Relaxed structures from a DFT study of Ru substituting for Al at the Σ5 (310)[001] symmetric tilt grain boundary in CsCl-type NiAl

They can include metastable forms and reference structures, such as a clean host or a free molecule. Learned potentials proposed many of the starting structures, and made any amorphous part.

A slab (Al83Ni84Ru, net moment 1.6 μB), relaxed in r2SCAN with the first 24 atoms held:
168
Lattice="8.5913 0 0 0 9.056 0 0 0 38.56" pbc="T T F"
Al 1.433 8.987 15.665
Al 4.297 8.987 15.665
Al 7.16 8.987 15.665
Al 1.433 2.622 16.239
Al 4.297 2.622 16.239
Al 7.16 2.622 16.239
Ni 0.001 7.125 16.329
Ni 2.865 7.125 16.329
Ni 5.728 7.125 16.329
Ni 0.001 0.925 17.533
Ni 2.865 0.925 17.533
Ni 5.728 0.925 17.533
Al 1.433 5.325 17.505
Al 4.297 5.325 17.505
Al 7.16 5.325 17.505
Ni 0.001 7.131 18.692
Ni 2.865 7.131 18.692
Ni 5.728 7.131 18.692
Al 1.433 2.632 18.786
Al 4.297 2.632 18.786
Al 7.16 2.632 18.786
Al 1.433 8.985 19.389
Al 4.297 8.985 19.389
Al 7.16 8.985 19.389
Al 4.322 8.879 6.445
Al 7.137 8.878 6.444
Ni 5.728 4.659 6.622
Al 1.433 8.829 6.637
Ni 0.019 4.642 6.656
Ni 2.848 4.643 6.655
Al 1.434 2.786 7.229
Al 4.327 2.792 7.202
Al 7.13 2.793 7.201
Ni 2.985 7.108 7.261
Ni 8.473 7.104 7.256
Ni 5.73 7.185 7.408
Ni 2.961 1.006 8.016
Ni 8.497 1.008 8.015
Ni 5.73 0.882 8.163
Al 4.314 5.391 8.353
Al 7.144 5.39 8.353
Al 1.433 5.507 8.361
Ru 1.431 8.099 9.089
Al 4.197 8.111 9.137
Al 7.264 8.112 9.136
Ni 0.017 3.53 9.191
Ni 2.849 3.53 9.192
Ni 5.729 3.506 9.203
Al 1.433 1.589 9.932
Al 4.281 1.706 10.012
Al 7.178 1.706 10.013
Ni 5.73 6.335 10.137
Ni 2.899 6.262 10.182
Ni 8.558 6.262 10.184
Ni 5.729 8.967 10.947
Al 1.433 4.429 10.982
Al 4.302 4.441 10.984
Al 7.157 4.44 10.985
Ni 2.884 8.946 11.051
Ni 8.574 8.945 11.054
Ni 0.021 2.59 11.822
Ni 2.846 2.59 11.821
Ni 5.729 2.609 11.834
Al 1.434 7.186 11.901
Al 4.312 7.183 11.95
Al 7.145 7.183 11.951
Al 1.433 0.806 12.787
Al 4.304 0.808 12.772
Al 7.153 0.808 12.773
Ni 5.729 5.346 12.803
Ni 0.004 5.353 12.797
Ni 2.862 5.352 12.797
Al 1.433 3.536 13.659
Al 4.289 3.535 13.656
Al 7.169 3.535 13.656
Ni 0.001 8.094 13.781
Ni 2.866 8.094 13.78
Ni 5.728 8.1 13.79
Ni 2.868 1.693 14.538
Ni 5.729 1.696 14.525
Ni 8.59 1.693 14.538
Al 1.433 6.26 14.6
Al 4.296 6.255 14.607
Al 7.161 6.255 14.607
Ni 0.004 4.485 15.5
Ni 2.863 4.485 15.5
Ni 5.729 4.478 15.5
Ni 0.001 4.506 19.498
Ni 2.866 4.506 19.498
Ni 5.729 4.507 19.5
Al 1.433 6.269 20.427
Al 4.297 6.27 20.427
Al 7.161 6.27 20.427
Ni 0.001 1.698 20.487
Ni 2.865 1.697 20.487
Ni 5.729 1.698 20.488
Al 1.434 3.562 21.345
Al 4.297 3.562 21.346
Al 7.161 3.562 21.346
Ni 0.002 8.09 21.274
Ni 2.865 8.09 21.275
Ni 5.729 8.09 21.275
Ni 0.003 5.37 22.235
Ni 2.865 5.37 22.235
Ni 5.729 5.371 22.235
Al 1.433 0.813 22.254
Al 4.297 0.813 22.254
Al 7.161 0.813 22.254
Ni 0.003 2.643 23.148
Ni 2.866 2.643 23.148
Ni 5.73 2.644 23.149
Al 1.434 7.179 23.13
Al 4.298 7.18 23.13
Al 7.162 7.179 23.13
Al 1.435 4.462 24.049
Al 4.298 4.462 24.048
Al 7.162 4.462 24.048
Ni 0.003 8.974 24.059
Ni 2.866 8.974 24.059
Ni 5.73 8.974 24.059
Al 1.435 1.742 24.945
Al 4.299 1.742 24.945
Al 7.162 1.742 24.945
Ni 0.003 6.264 24.961
Ni 2.866 6.264 24.962
Ni 5.73 6.264 24.961
Ni 0.003 3.555 25.851
Ni 2.867 3.555 25.851
Ni 5.731 3.555 25.851
Al 1.435 8.071 25.861
Al 4.299 8.071 25.861
Al 7.163 8.071 25.861
Ni 0.003 0.858 26.746
Ni 2.867 0.858 26.746
Ni 5.731 0.858 26.746
Al 1.435 5.346 26.796
Al 4.299 5.346 26.795
Al 7.163 5.346 26.795
Al 1.436 2.676 27.666
Al 4.3 2.676 27.666
Al 7.163 2.676 27.666
Ni 0.004 7.142 27.66
Ni 2.868 7.142 27.66
Ni 5.731 7.142 27.66
Al 1.436 8.981 28.519
Al 4.3 8.981 28.519
Al 7.163 8.981 28.519
Ni 0.004 4.465 28.675
Ni 2.868 4.465 28.675
Ni 5.732 4.465 28.676
Ni 0.004 1.723 29.398
Ni 2.868 1.723 29.398
Ni 5.731 1.723 29.398
Al 1.436 6.287 29.569
Al 4.3 6.287 29.569
Al 7.163 6.287 29.569
Ni 0.004 8.127 30.229
Ni 2.868 8.127 30.229
Ni 5.731 8.127 30.229
Al 1.436 3.505 30.441
Al 4.3 3.505 30.442
Al 7.163 3.505 30.442
Al 1.436 0.705 31.291
Al 4.3 0.705 31.291
Al 7.164 0.705 31.291
Ni 0.004 2.456 32.028
Ni 2.868 2.456 32.028
Ni 5.732 2.456 32.028

A slab (Al83Ni84Ru, net moment 4.2 μB), relaxed in r2SCAN with the first 24 atoms held:
168
Lattice="8.5913 0 0 0 9.056 0 0 0 38.56" pbc="T T F"
Al 1.433 8.987 15.665
Al 4.297 8.987 15.665
Al 7.16 8.987 15.665
Al 1.433 2.622 16.239
Al 4.297 2.622 16.239
Al 7.16 2.622 16.239
Ni 0.001 7.125 16.329
Ni 2.865 7.125 16.329
Ni 5.728 7.125 16.329
Ni 0.001 0.925 17.533
Ni 2.865 0.925 17.533
Ni 5.728 0.925 17.533
Al 1.433 5.325 17.505
Al 4.297 5.325 17.505
Al 7.16 5.325 17.505
Ni 0.001 7.131 18.692
Ni 2.865 7.131 18.692
Ni 5.728 7.131 18.692
Al 1.433 2.632 18.786
Al 4.297 2.632 18.786
Al 7.16 2.632 18.786
Al 1.433 8.985 19.389
Al 4.297 8.985 19.389
Al 7.16 8.985 19.389
Al 4.303 8.843 6.518
Al 7.157 8.843 6.518
Al 1.434 0.042 6.57
Ni 2.902 4.589 6.582
Ni 8.557 4.588 6.582
Ni 5.73 4.531 6.657
Ru 1.435 2.665 7.174
Al 4.24 2.696 7.246
Al 7.219 2.695 7.246
Ni 5.73 7.128 7.383
Ni 0.034 7.192 7.385
Ni 2.835 7.191 7.385
Ni 5.73 0.892 8.148
Ni 2.981 0.85 8.255
Ni 8.478 0.849 8.257
Al 1.434 5.35 8.282
Al 4.284 5.394 8.318
Al 7.176 5.394 8.318
Ni 0.013 3.502 9.186
Ni 2.855 3.503 9.187
Ni 5.73 3.515 9.163
Al 1.435 8.084 9.168
Al 4.312 8.065 9.178
Al 7.148 8.065 9.178
Al 1.435 1.701 10.001
Al 4.322 1.713 10.063
Al 7.137 1.713 10.064
Ni 0.015 6.273 10.13
Ni 2.853 6.272 10.13
Ni 5.729 6.278 10.143
Al 1.434 4.436 10.978
Al 4.293 4.432 10.967
Al 7.166 4.432 10.967
Ni 5.73 8.945 11.029
Ni 2.87 8.965 10.991
Ni 8.589 8.966 10.991
Ni 0.013 2.605 11.853
Ni 2.855 2.605 11.853
Ni 5.73 2.615 11.864
Al 1.434 7.181 11.928
Al 4.29 7.171 11.932
Al 7.169 7.171 11.932
Al 1.433 0.805 12.774
Al 4.295 0.808 12.786
Al 7.163 0.808 12.786
Ni 5.729 5.346 12.785
Ni 0.004 5.352 12.791
Ni 2.863 5.352 12.79
Al 1.434 3.544 13.67
Al 4.293 3.543 13.666
Al 7.165 3.543 13.666
Ni 0.003 8.096 13.772
Ni 2.864 8.096 13.772
Ni 5.729 8.091 13.774
Ni 0.004 1.693 14.536
Ni 2.862 1.694 14.536
Ni 5.729 1.693 14.539
Al 1.433 6.258 14.601
Al 4.297 6.258 14.601
Al 7.161 6.258 14.601
Ni 0 4.488 15.511
Ni 2.867 4.488 15.51
Ni 5.729 4.488 15.502
Ni 0.002 4.506 19.499
Ni 2.865 4.506 19.499
Ni 5.729 4.507 19.5
Al 1.433 6.271 20.427
Al 4.297 6.27 20.427
Al 7.161 6.27 20.427
Ni 0.001 1.699 20.488
Ni 2.865 1.699 20.488
Ni 5.729 1.698 20.487
Al 1.433 3.563 21.346
Al 4.297 3.563 21.346
Al 7.161 3.563 21.346
Ni 0.002 8.091 21.275
Ni 2.865 8.091 21.275
Ni 5.729 8.09 21.275
Ni 0.002 5.371 22.235
Ni 2.865 5.371 22.235
Ni 5.729 5.371 22.235
Al 1.433 0.814 22.254
Al 4.297 0.814 22.254
Al 7.161 0.814 22.254
Ni 0.002 2.644 23.149
Ni 2.866 2.644 23.149
Ni 5.73 2.644 23.149
Al 1.434 7.181 23.131
Al 4.298 7.18 23.131
Al 7.162 7.18 23.13
Al 1.434 4.463 24.049
Al 4.298 4.463 24.048
Al 7.162 4.463 24.048
Ni 0.003 8.975 24.059
Ni 2.866 8.975 24.059
Ni 5.73 8.975 24.059
Al 1.435 1.742 24.945
Al 4.299 1.743 24.945
Al 7.162 1.743 24.945
Ni 0.003 6.265 24.961
Ni 2.867 6.265 24.961
Ni 5.73 6.265 24.961
Ni 0.003 3.556 25.85
Ni 2.867 3.556 25.85
Ni 5.731 3.556 25.851
Al 1.435 8.072 25.861
Al 4.299 8.072 25.861
Al 7.163 8.072 25.861
Ni 0.003 0.859 26.746
Ni 2.867 0.859 26.746
Ni 5.731 0.859 26.746
Al 1.435 5.347 26.796
Al 4.299 5.347 26.796
Al 7.163 5.347 26.796
Al 1.436 2.677 27.666
Al 4.299 2.677 27.666
Al 7.163 2.677 27.666
Ni 0.004 7.143 27.661
Ni 2.868 7.143 27.661
Ni 5.731 7.143 27.661
Al 1.436 8.982 28.52
Al 4.299 8.982 28.52
Al 7.163 8.982 28.52
Ni 0.004 4.466 28.676
Ni 2.867 4.466 28.676
Ni 5.731 4.466 28.675
Ni 0.004 1.724 29.398
Ni 2.867 1.724 29.398
Ni 5.731 1.724 29.398
Al 1.436 6.288 29.569
Al 4.3 6.288 29.569
Al 7.163 6.288 29.569
Ni 0.004 8.128 30.229
Ni 2.867 8.128 30.229
Ni 5.731 8.128 30.229
Al 1.436 3.506 30.442
Al 4.3 3.506 30.442
Al 7.163 3.506 30.442
Al 1.436 0.706 31.291
Al 4.3 0.706 31.291
Al 7.164 0.706 31.291
Ni 0.004 2.457 32.028
Ni 2.868 2.457 32.028
Ni 5.732 2.457 32.028

A slab (Al83Ni84Ru, net moment 3.2 μB), relaxed in r2SCAN with the first 24 atoms held:
168
Lattice="8.5913 0 0 0 9.056 0 0 0 38.56" pbc="T T F"
Al 1.433 8.987 15.665
Al 4.297 8.987 15.665
Al 7.16 8.987 15.665
Al 1.433 2.622 16.239
Al 4.297 2.622 16.239
Al 7.16 2.622 16.239
Ni 0.001 7.125 16.329
Ni 2.865 7.125 16.329
Ni 5.728 7.125 16.329
Ni 0.001 0.925 17.533
Ni 2.865 0.925 17.533
Ni 5.728 0.925 17.533
Al 1.433 5.325 17.505
Al 4.297 5.325 17.505
Al 7.16 5.325 17.505
Ni 0.001 7.131 18.692
Ni 2.865 7.131 18.692
Ni 5.728 7.131 18.692
Al 1.433 2.632 18.786
Al 4.297 2.632 18.786
Al 7.16 2.632 18.786
Al 1.433 8.985 19.389
Al 4.297 8.985 19.389
Al 7.16 8.985 19.389
Al 1.434 8.825 6.5
Al 4.298 8.825 6.5
Al 7.162 8.825 6.5
Ni 0.001 4.574 6.643
Ni 2.865 4.574 6.643
Ni 5.729 4.574 6.643
Al 1.434 2.725 7.248
Al 4.298 2.725 7.248
Al 7.161 2.725 7.248
Ni 0.002 7.135 7.399
Ni 2.866 7.135 7.399
Ni 5.73 7.136 7.399
Ni 0.002 0.877 8.125
Ni 2.866 0.877 8.125
Ni 5.73 0.877 8.125
Al 1.434 5.374 8.339
Al 4.298 5.374 8.339
Al 7.161 5.374 8.339
Ni 0.002 3.506 9.208
Ni 2.866 3.506 9.208
Ni 5.73 3.506 9.208
Al 1.434 8.079 9.167
Al 4.298 8.079 9.167
Al 7.162 8.079 9.167
Al 1.434 1.692 10.019
Al 4.298 1.692 10.019
Al 7.162 1.692 10.019
Ni 0.002 6.283 10.15
Ni 2.866 6.283 10.15
Ni 5.729 6.283 10.15
Al 1.434 4.436 10.986
Al 4.298 4.436 10.986
Al 7.161 4.436 10.986
Ni 0.002 8.957 10.995
Ni 2.866 8.957 10.995
Ni 5.73 8.957 10.995
Ni 0.002 2.598 11.845
Ni 2.866 2.598 11.845
Ni 5.73 2.598 11.844
Al 1.434 7.179 11.936
Al 4.297 7.179 11.937
Al 7.161 7.179 11.937
Al 1.433 0.805 12.777
Al 4.297 0.805 12.777
Al 7.161 0.804 12.777
Ni 0.002 5.354 12.795
Ni 2.865 5.354 12.795
Ni 5.729 5.354 12.796
Al 1.434 3.539 13.663
Al 4.298 3.539 13.663
Al 7.161 3.539 13.663
Ni 0.002 8.096 13.777
Ni 2.866 8.096 13.777
Ni 5.729 8.096 13.777
Ni 0.001 1.692 14.533
Ni 2.866 1.692 14.533
Ni 5.729 1.692 14.532
Al 1.433 6.258 14.605
Al 4.297 6.258 14.604
Al 7.161 6.258 14.605
Ni 0.002 4.486 15.504
Ni 2.865 4.485 15.504
Ni 5.729 4.486 15.505
Ni 0 4.506 19.498
Ni 2.866 4.506 19.498
Ni 5.729 4.506 19.503
Al 1.433 6.27 20.426
Al 4.297 6.271 20.427
Al 7.161 6.271 20.427
Ni 0.001 1.698 20.489
Ni 2.865 1.698 20.489
Ni 5.729 1.699 20.49
Al 1.433 3.562 21.346
Al 4.297 3.562 21.347
Al 7.162 3.562 21.346
Ni 0.002 8.092 21.274
Ni 2.865 8.092 21.274
Ni 5.729 8.091 21.274
Ni 0.003 5.37 22.23
Ni 2.865 5.37 22.23
Ni 5.73 5.373 22.237
Al 1.433 0.815 22.256
Al 4.298 0.813 22.257
Al 7.16 0.813 22.257
Ni 5.73 2.642 23.15
Al 1.434 7.181 23.127
Al 4.295 7.183 23.128
Al 7.164 7.182 23.129
Ni 0.002 2.644 23.154
Ni 2.866 2.644 23.154
Al 1.434 4.463 24.049
Al 4.296 4.465 24.046
Al 7.164 4.465 24.046
Ni 0.006 8.975 24.061
Ni 2.863 8.975 24.061
Ni 5.73 8.968 24.065
Al 4.298 1.737 24.949
Al 7.163 1.737 24.949
Al 1.435 1.747 24.951
Ni 0.006 6.27 24.956
Ni 2.864 6.27 24.956
Ni 5.73 6.274 24.957
Ni 5.731 3.552 25.831
Ni 0 3.557 25.853
Ni 2.87 3.557 25.853
Al 1.435 8.069 25.867
Al 4.286 8.073 25.871
Al 7.175 8.073 25.871
Ni 5.731 0.845 26.755
Ni 0.016 0.86 26.751
Ni 2.854 0.859 26.75
Al 1.436 5.348 26.792
Al 4.309 5.359 26.776
Al 7.153 5.359 26.776
Al 1.435 2.699 27.694
Al 4.312 2.66 27.655
Al 7.15 2.66 27.655
Ni 0.026 7.133 27.69
Ni 2.845 7.133 27.689
Ni 5.731 7.169 27.657
Al 1.435 8.982 28.523
Al 4.282 8.995 28.537
Al 7.181 8.995 28.537
Ni 2.934 4.462 28.589
Ni 8.528 4.462 28.589
Ni 5.731 4.472 28.667
Ni 0.019 1.747 29.417
Ni 2.852 1.747 29.416
Ni 5.731 1.738 29.428
Al 4.297 6.293 29.544
Al 7.165 6.293 29.544
Al 1.436 6.141 29.689
Ni 0.046 8.1 30.237
Ni 2.823 8.1 30.237
Ni 5.731 8.117 30.222
Al 4.263 3.546 30.413
Al 7.199 3.546 30.413
Ru 1.437 3.583 30.529
Al 4.292 0.661 31.288
Al 7.17 0.661 31.288
Al 1.436 0.768 31.268
Ni 5.731 2.447 31.979
Ni 2.973 2.466 32.058
Ni 8.49 2.466 32.057

A slab (Al83Ni84Ru), relaxed in r2SCAN with the first 24 atoms held:
168
Lattice="8.5913 0 0 0 9.056 0 0 0 38.56" pbc="T T F"
Al 1.433 8.987 15.665
Al 4.297 8.987 15.665
Al 7.16 8.987 15.665
Al 1.433 2.622 16.239
Al 4.297 2.622 16.239
Al 7.16 2.622 16.239
Ni 0.001 7.125 16.329
Ni 2.865 7.125 16.329
Ni 5.728 7.125 16.329
Ni 0.001 0.925 17.533
Ni 2.865 0.925 17.533
Ni 5.728 0.925 17.533
Al 1.433 5.325 17.505
Al 4.297 5.325 17.505
Al 7.16 5.325 17.505
Ni 0.001 7.131 18.692
Ni 2.865 7.131 18.692
Ni 5.728 7.131 18.692
Al 1.433 2.632 18.786
Al 4.297 2.632 18.786
Al 7.16 2.632 18.786
Al 1.433 8.985 19.389
Al 4.297 8.985 19.389
Al 7.16 8.985 19.389
Al 1.434 8.825 6.5
Al 4.298 8.825 6.5
Al 7.162 8.825 6.5
Ni 0.001 4.574 6.643
Ni 2.865 4.574 6.643
Ni 5.729 4.575 6.643
Al 1.434 2.725 7.248
Al 4.298 2.725 7.248
Al 7.161 2.725 7.248
Ni 0.002 7.136 7.399
Ni 2.866 7.136 7.399
Ni 5.73 7.136 7.399
Ni 0.002 0.877 8.125
Ni 2.866 0.877 8.125
Ni 5.729 0.877 8.125
Al 1.434 5.374 8.338
Al 4.298 5.374 8.338
Al 7.161 5.374 8.339
Ni 0.002 3.506 9.208
Ni 2.866 3.506 9.208
Ni 5.73 3.506 9.209
Al 1.434 8.079 9.167
Al 4.298 8.079 9.167
Al 7.162 8.079 9.167
Al 1.434 1.692 10.019
Al 4.298 1.692 10.019
Al 7.162 1.692 10.019
Ni 0.002 6.283 10.15
Ni 2.865 6.283 10.15
Ni 5.729 6.283 10.15
Al 1.434 4.436 10.986
Al 4.298 4.436 10.986
Al 7.162 4.436 10.986
Ni 0.002 8.957 10.995
Ni 2.865 8.957 10.995
Ni 5.729 8.957 10.995
Ni 0.002 2.599 11.845
Ni 2.866 2.599 11.845
Ni 5.73 2.598 11.844
Al 1.434 7.179 11.937
Al 4.297 7.179 11.936
Al 7.161 7.179 11.936
Al 1.433 0.805 12.777
Al 4.297 0.805 12.777
Al 7.161 0.805 12.777
Ni 0.002 5.354 12.795
Ni 2.865 5.354 12.795
Ni 5.729 5.354 12.794
Al 1.434 3.539 13.664
Al 4.297 3.539 13.663
Al 7.161 3.539 13.663
Ni 0.002 8.096 13.777
Ni 2.866 8.096 13.777
Ni 5.729 8.096 13.777
Ni 0.001 1.692 14.534
Ni 2.865 1.692 14.533
Ni 5.729 1.693 14.532
Al 1.433 6.258 14.604
Al 4.297 6.258 14.604
Al 7.16 6.258 14.605
Ni 0.001 4.486 15.505
Ni 2.865 4.486 15.505
Ni 5.729 4.485 15.503
Ni 0.003 4.505 19.501
Ni 2.864 4.505 19.501
Ni 5.729 4.507 19.501
Al 1.433 6.271 20.424
Al 4.295 6.27 20.425
Al 7.162 6.27 20.425
Ni 0.001 1.698 20.489
Ni 2.865 1.698 20.49
Ni 5.729 1.695 20.491
Al 1.434 3.558 21.348
Al 4.298 3.56 21.346
Al 7.16 3.56 21.346
Ni 0 8.092 21.271
Ni 2.867 8.092 21.272
Ni 5.729 8.09 21.276
Ni 0.005 5.371 22.232
Ni 2.863 5.371 22.232
Ni 5.73 5.374 22.224
Al 1.433 0.814 22.258
Al 4.297 0.812 22.259
Al 7.161 0.812 22.258
Al 1.434 7.184 23.124
Al 4.295 7.181 23.128
Al 7.165 7.181 23.128
Ni 0 2.645 23.158
Ni 2.868 2.645 23.159
Ni 5.73 2.634 23.151
Al 1.434 4.461 24.048
Al 4.299 4.466 24.036
Al 7.161 4.467 24.036
Ni 0.003 8.97 24.061
Ni 2.866 8.97 24.06
Ni 5.73 8.964 24.075
Ni 5.73 6.274 24.939
Al 1.434 1.742 24.951
Al 4.295 1.731 24.951
Al 7.166 1.731 24.951
Ni 0.015 6.263 24.953
Ni 2.853 6.264 24.953
Ni 5.73 3.55 25.817
Ni 2.874 3.564 25.844
Ni 8.587 3.566 25.844
Al 1.434 8.072 25.864
Al 4.293 8.062 25.882
Al 7.169 8.061 25.883
Ni 2.856 0.849 26.761
Ni 5.731 0.841 26.761
Ni 0.014 0.851 26.76
Al 1.436 5.35 26.825
Al 4.318 5.366 26.761
Al 7.143 5.366 26.76
Al 4.317 2.66 27.643
Al 7.144 2.66 27.643
Al 1.435 2.683 27.657
Ni 0.022 7.137 27.685
Ni 2.85 7.141 27.682
Ni 5.731 7.145 27.715
Al 4.282 8.993 28.543
Al 7.18 8.993 28.543
Ni 2.967 4.43 28.561
Ni 8.494 4.431 28.559
Al 1.435 8.969 28.553
Ni 5.731 4.505 28.658
Ni 5.731 1.726 29.402
Ni 0.019 1.773 29.408
Ni 2.851 1.773 29.408
Ru 1.437 6.199 29.634
Al 4.234 6.285 29.583
Al 7.228 6.284 29.585
Ni 5.731 8.136 30.237
Ni 0.016 8.146 30.284
Ni 2.853 8.146 30.283
Al 4.309 3.536 30.408
Al 7.152 3.536 30.408
Al 1.435 3.725 30.403
Al 1.435 0.761 31.281
Al 4.289 0.751 31.294
Al 7.172 0.751 31.295
Ni 0.044 2.534 31.971
Ni 2.826 2.534 31.972
Ni 5.73 2.5 32.005

A slab (Al83Ni84Ru, net moment 3.5 μB), relaxed in r2SCAN with the first 24 atoms held:
168
Lattice="8.5913 0 0 0 9.056 0 0 0 38.56" pbc="T T F"
Al 1.433 8.987 15.665
Al 4.297 8.987 15.665
Al 7.16 8.987 15.665
Al 1.433 2.622 16.239
Al 4.297 2.622 16.239
Al 7.16 2.622 16.239
Ni 0.001 7.125 16.329
Ni 2.865 7.125 16.329
Ni 5.728 7.125 16.329
Ni 0.001 0.925 17.533
Ni 2.865 0.925 17.533
Ni 5.728 0.925 17.533
Al 1.433 5.325 17.505
Al 4.297 5.325 17.505
Al 7.16 5.325 17.505
Ni 0.001 7.131 18.692
Ni 2.865 7.131 18.692
Ni 5.728 7.131 18.692
Al 1.433 2.632 18.786
Al 4.297 2.632 18.786
Al 7.16 2.632 18.786
Al 1.433 8.985 19.389
Al 4.297 8.985 19.389
Al 7.16 8.985 19.389
Al 1.434 8.825 6.5
Al 4.298 8.825 6.5
Al 7.162 8.825 6.5
Ni 0.001 4.575 6.643
Ni 2.865 4.575 6.643
Ni 5.729 4.575 6.643
Al 1.434 2.725 7.248
Al 4.298 2.725 7.248
Al 7.161 2.725 7.248
Ni 0.002 7.136 7.399
Ni 2.866 7.136 7.399
Ni 5.73 7.136 7.399
Ni 0.002 0.877 8.125
Ni 2.866 0.877 8.125
Ni 5.73 0.877 8.125
Al 1.434 5.374 8.339
Al 4.298 5.374 8.339
Al 7.161 5.374 8.339
Ni 0.002 3.506 9.208
Ni 2.866 3.506 9.208
Ni 5.729 3.506 9.209
Al 1.434 8.079 9.167
Al 4.298 8.079 9.167
Al 7.162 8.079 9.167
Al 1.434 1.692 10.019
Al 4.298 1.692 10.019
Al 7.162 1.692 10.019
Ni 2.865 6.283 10.15
Ni 0.002 6.284 10.15
Ni 5.729 6.283 10.15
Al 1.434 4.437 10.986
Al 4.298 4.437 10.986
Al 7.161 4.437 10.986
Ni 0.002 8.957 10.995
Ni 2.866 8.957 10.995
Ni 5.729 8.957 10.995
Ni 0.002 2.599 11.844
Ni 2.866 2.599 11.844
Ni 5.73 2.599 11.845
Al 1.433 7.18 11.937
Al 4.297 7.179 11.937
Al 7.161 7.179 11.937
Al 1.433 0.805 12.777
Al 4.297 0.805 12.777
Al 7.161 0.805 12.777
Ni 0.002 5.354 12.795
Ni 2.865 5.354 12.795
Ni 5.729 5.354 12.795
Al 1.434 3.539 13.664
Al 4.297 3.539 13.663
Al 7.161 3.539 13.663
Ni 0.002 8.096 13.777
Ni 2.866 8.096 13.777
Ni 5.729 8.096 13.777
Ni 0.001 1.692 14.533
Ni 2.865 1.692 14.533
Ni 5.729 1.693 14.532
Al 1.433 6.258 14.605
Al 4.297 6.258 14.604
Al 7.161 6.258 14.605
Ni 0.001 4.486 15.505
Ni 2.865 4.486 15.505
Ni 5.729 4.485 15.503
Ni 0.002 4.506 19.499
Ni 2.864 4.506 19.499
Ni 5.729 4.506 19.5
Al 1.433 6.27 20.427
Al 4.297 6.27 20.427
Al 7.161 6.27 20.427
Ni 0 1.698 20.486
Ni 2.866 1.698 20.486
Ni 5.728 1.699 20.489
Al 1.434 3.562 21.345
Al 4.298 3.562 21.346
Al 7.16 3.562 21.345
Ni 0.002 8.091 21.277
Ni 2.865 8.091 21.277
Ni 5.729 8.091 21.273
Ni 0.003 5.37 22.236
Ni 2.866 5.369 22.236
Ni 5.73 5.369 22.233
Al 1.434 0.815 22.252
Al 4.298 0.814 22.254
Al 7.16 0.814 22.254
Ni 0.001 2.643 23.145
Ni 2.869 2.642 23.146
Al 1.434 7.18 23.129
Al 4.299 7.179 23.128
Al 7.161 7.179 23.128
Ni 5.73 2.643 23.155
Al 1.435 4.46 24.048
Al 4.299 4.461 24.049
Al 7.161 4.461 24.049
Ni 0.003 8.975 24.056
Ni 2.867 8.975 24.056
Ni 5.73 8.973 24.059
Al 1.435 1.743 24.941
Al 4.299 1.742 24.949
Al 7.162 1.742 24.949
Ni 0.002 6.265 24.958
Ni 2.868 6.265 24.958
Ni 5.731 6.264 24.953
Ni 0.005 3.555 25.85
Ni 2.866 3.555 25.85
Ni 5.731 3.557 25.86
Al 1.435 8.07 25.861
Al 4.298 8.071 25.86
Al 7.164 8.071 25.86
Ni 0.009 0.855 26.741
Ni 2.861 0.854 26.741
Ni 5.731 0.85 26.75
Al 1.436 5.349 26.791
Al 4.293 5.348 26.791
Al 7.169 5.348 26.791
Al 1.436 2.674 27.663
Al 4.3 2.669 27.672
Al 7.163 2.668 27.672
Ni 0.004 7.143 27.66
Ni 2.868 7.144 27.66
Ni 5.732 7.144 27.661
Al 1.436 8.994 28.53
Al 4.295 8.98 28.521
Al 7.169 8.98 28.52
Ni 5.732 4.485 28.645
Ni 0.021 4.464 28.686
Ni 2.85 4.464 28.686
Ni 2.877 1.728 29.411
Ni 5.731 1.707 29.423
Ni 8.587 1.728 29.411
Al 1.436 6.279 29.554
Al 4.295 6.296 29.559
Al 7.168 6.296 29.559
Ni 0.033 8.12 30.236
Ni 2.839 8.121 30.237
Ni 5.732 8.132 30.233
Al 4.325 3.535 30.412
Al 7.138 3.535 30.412
Al 1.436 3.461 30.481
Al 4.263 0.674 31.31
Al 7.201 0.675 31.31
Ru 1.436 0.868 31.299
Ni 5.731 2.447 32.01
Ni 3.03 2.525 32.087
Ni 8.433 2.526 32.088
